Relaxed surfaces of Zr3O3N2 (C2/c)

Miller indices refer to the conventional cell with roughly a = 8.2 Å, b = 10.6 Å, c = 5.4 Å, beta = 102.6°. A slab's termination, or an adsorbate's site, needn't be the most stable one. Unless it was free, the lattice is the bulk crystal's, which may come from another functional.

A (010) slab (8 N, 12 O and 12 Zr atoms), relaxed in r2SCAN:
32
Lattice="5.3948 0 0 1.8601 8.0998 0 0 0 24.9354" pbc="T T F"
O 5.124 1.4 7.611
O 4.829 6.7 7.611
Zr 4.046 0 8.652
Zr 0.765 2.442 8.915
Zr 3.793 5.658 8.915
N 2.452 1.329 9.369
N 2.105 6.771 9.369
O 4.976 4.05 9.701
O 2.279 4.05 10.006
N 5.16 1.37 10.305
N 4.792 6.73 10.305
Zr 1.349 0 10.8
Zr 3.528 2.508 10.83
Zr 6.424 5.592 10.83
O 2.49 1.046 12.139
O 2.068 7.054 12.139
O 3.835 3.004 12.796
O 6.117 5.096 12.796
Zr 2.797 1.542 14.106
Zr 4.976 4.05 14.135
Zr 1.761 6.557 14.106
N 1.165 2.68 14.631
N 3.393 5.42 14.631
O 4.046 0 14.929
O 1.349 0 15.235
N 3.873 2.721 15.567
N 6.08 5.378 15.567
Zr 5.56 1.608 16.021
Zr 4.392 6.491 16.021
Zr 2.279 4.05 16.284
O 1.201 2.65 17.325
O 3.356 5.45 17.325

A (101) slab (24 N, 36 O and 36 Zr atoms), relaxed in r2SCAN:
96
Lattice="10.5728 0 0 0 10.8739 0 0 0 25.3795" pbc="T T F"
O 2.205 1.202 7.363
O 3.106 6.639 7.363
N 5.087 2.7 7.577
N 0.225 8.137 7.577
Zr 4.199 0.785 7.735
O 10.209 0.919 7.727
O 2.318 4.115 7.741
Zr 4.263 4.647 7.717
N 10.269 4.559 7.689
Zr 1.113 6.222 7.735
O 5.676 6.356 7.727
O 2.994 9.551 7.741
N 5.616 9.996 7.689
Zr 1.048 10.084 7.717
Zr 0.777 2.764 7.808
Zr 4.535 8.201 7.808
Zr 6.048 2.72 9.485
Zr 9.837 8.157 9.485
Zr 9.447 0.616 9.647
O 7.471 1.173 9.552
O 7.571 4.194 9.611
N 4.849 4.568 9.61
Zr 9.574 4.768 9.584
Zr 6.438 6.052 9.647
O 8.414 6.61 9.552
O 8.314 9.631 9.611
N 0.463 10.005 9.61
Zr 6.311 10.205 9.584
N 4.731 0.887 9.692
O 0.101 2.728 9.697
N 0.581 6.324 9.692
O 5.211 8.165 9.697
O 2.933 3.015 11.474
O 2.379 8.452 11.474
N 10.169 0.862 11.592
N 5.716 6.299 11.592
Zr 4.281 1.117 11.703
Zr 0.986 2.474 11.717
N 5.654 2.732 11.675
Zr 4.297 4.537 11.682
O 10.459 4.529 11.657
Zr 1.031 6.554 11.703
Zr 4.326 7.911 11.717
N 10.231 8.169 11.675
Zr 1.015 9.974 11.682
O 5.426 9.966 11.657
O 2.327 0.65 11.956
O 2.985 6.087 11.956
O 7.613 4.743 13.374
O 8.271 10.18 13.374
Zr 9.583 0.856 13.648
Zr 6.272 2.92 13.613
Zr 9.567 4.276 13.628
Zr 6.302 6.293 13.648
Zr 9.613 8.357 13.613
Zr 6.317 9.713 13.628
O 5.173 0.865 13.673
N 0.367 2.662 13.655
N 4.883 4.531 13.738
O 0.139 6.302 13.673
N 4.944 8.099 13.655
N 0.429 9.968 13.738
O 8.22 2.379 13.856
O 7.665 7.815 13.856
O 5.387 2.666 15.633
N 10.018 4.507 15.638
O 10.498 8.103 15.633
N 5.867 9.944 15.638
Zr 4.287 0.626 15.746
N 10.135 0.826 15.721
O 2.285 1.199 15.72
Zr 4.16 4.778 15.684
Zr 1.025 6.063 15.746
N 5.75 6.263 15.721
O 3.027 6.636 15.72
Zr 1.152 10.215 15.684
Zr 0.761 2.673 15.845
O 2.184 4.22 15.779
Zr 4.55 8.11 15.845
O 3.128 9.657 15.779
Zr 6.063 2.629 17.522
Zr 9.821 8.066 17.522
Zr 9.55 0.747 17.614
N 4.982 0.834 17.641
O 7.604 1.279 17.589
O 4.923 4.474 17.603
Zr 9.485 4.608 17.595
Zr 6.335 6.184 17.614
N 0.33 6.271 17.641
O 8.281 6.716 17.589
O 0.389 9.911 17.603
Zr 6.4 10.045 17.595
N 10.373 2.694 17.754
N 5.511 8.131 17.754
O 7.492 4.191 17.968
O 8.393 9.628 17.968

A (22-1) slab (16 N, 24 O and 24 Zr atoms), relaxed in r2SCAN with the first 30 atoms held:
64
Lattice="6.7241 0 0 -3.0806 11.4922 0 0 0 26.2859" pbc="T T F"
O 2.46 2.4 10.957
O 0.085 7.18 10.952
N 3.918 6.066 11.088
N -1.597 10.073 11.174
Zr 3.902 4.029 11.262
Zr -1.759 7.929 11.449
Zr 1.957 6.742 11.626
Zr 2.433 0.322 11.67
Zr 3.068 10.627 11.847
Zr 0.488 3.035 12.035
N 2.906 8.483 12.123
N 0.471 0.998 12.208
O 1.93 4.664 12.339
O 1.224 11.376 12.345
O 5.115 3.489 12.807
O -1.472 8.003 13.479
O 2.419 0.116 13.941
O 1.714 6.828 13.947
N 3.172 10.494 14.078
N 0.738 3.009 14.163
Zr 3.156 8.458 14.251
Zr 0.576 0.866 14.438
Zr 1.211 11.17 14.615
Zr 1.687 4.75 14.66
Zr 5.402 3.563 14.837
Zr -0.258 7.463 15.024
N 5.24 1.419 15.112
N -0.275 5.426 15.198
O 3.559 4.312 15.334
O 1.184 9.092 15.328
O 3.506 10.528 7.507
N 4.558 1.671 7.97
O 0.919 2.792 8.036
N -0.9 5.655 8.144
O 0.198 9.473 8.158
Zr 1.723 11.09 8.212
Zr 5.777 3.469 8.447
Zr 2.692 2.271 8.78
Zr 0.042 7.372 8.779
Zr 3.876 6.149 8.949
Zr -1.826 10.118 8.955
N 3.675 4.073 9.171
O 1.971 6.859 9.295
N -1.909 8.061 9.258
O 2.552 0.272 9.412
O 2.693 10.8 9.875
O -0.745 3.506 10.451
O 4.388 7.986 15.835
O 0.95 0.693 16.411
O 1.091 11.22 16.874
N 5.552 3.432 17.028
O 1.673 4.633 16.991
N -0.032 7.419 17.114
Zr 5.47 1.374 17.331
Zr -0.232 5.343 17.336
Zr 3.602 4.12 17.507
Zr 0.952 9.221 17.506
Zr -2.133 8.023 17.839
Zr 1.92 0.402 18.074
O 3.446 2.019 18.128
N 4.543 5.837 18.142
O 2.725 8.7 18.25
N -0.915 9.822 18.316
O 0.137 0.964 18.779

A (111) slab (12 N, 18 O and 18 Zr atoms), relaxed in r2SCAN:
48
Lattice="6.7241 0 0 0.842 9.1457 0 0 0 24.8359" pbc="T T F"
N 7.13 7.753 7.59
O 4.116 1.54 7.814
N 2.372 4.76 7.811
Zr 2.554 2.79 8.219
O 6.227 3.958 8.156
Zr 7.181 5.772 8.258
Zr 5.37 8.468 8.297
O 3.394 7.851 8.421
O 0.998 1.61 8.72
O 5.377 6.448 9.143
Zr 5.68 2.357 9.162
Zr 1.636 8.607 9.155
Zr 3.468 5.741 9.267
O 3.698 3.426 9.746
N 5.528 0.229 9.76
N 1.566 6.474 9.881
N 5.835 2.628 11.227
N 1.962 8.842 11.322
O 3.595 5.512 11.481
Zr 5.788 0.468 11.859
Zr 3.912 3.257 11.91
Zr 1.697 6.776 11.909
O 2.005 2.663 12.279
O 6.388 7.633 12.283
O 3.973 1.136 12.557
O 7.156 5.312 12.553
Zr 2.066 0.542 12.926
Zr 5.123 6.17 12.927
Zr 6.914 3.332 12.977
O 3.225 7.433 13.355
N 4.858 4.103 13.514
N 0.143 1.172 13.609
N 5.254 6.471 14.955
O 2.28 0.373 15.09
N 0.45 3.571 15.075
Zr 3.352 7.204 15.569
Zr 0.298 1.442 15.674
Zr 5.184 4.338 15.681
O 1.442 6.497 15.693
O 4.98 2.189 16.116
O 3.426 5.094 16.415
Zr 1.45 4.477 16.539
Zr 3.423 1.01 16.617
Zr 6.363 7.174 16.578
O 7.317 8.987 16.68
O 1.862 2.26 17.022
N 4.448 8.185 17.025
N 6.414 5.192 17.246
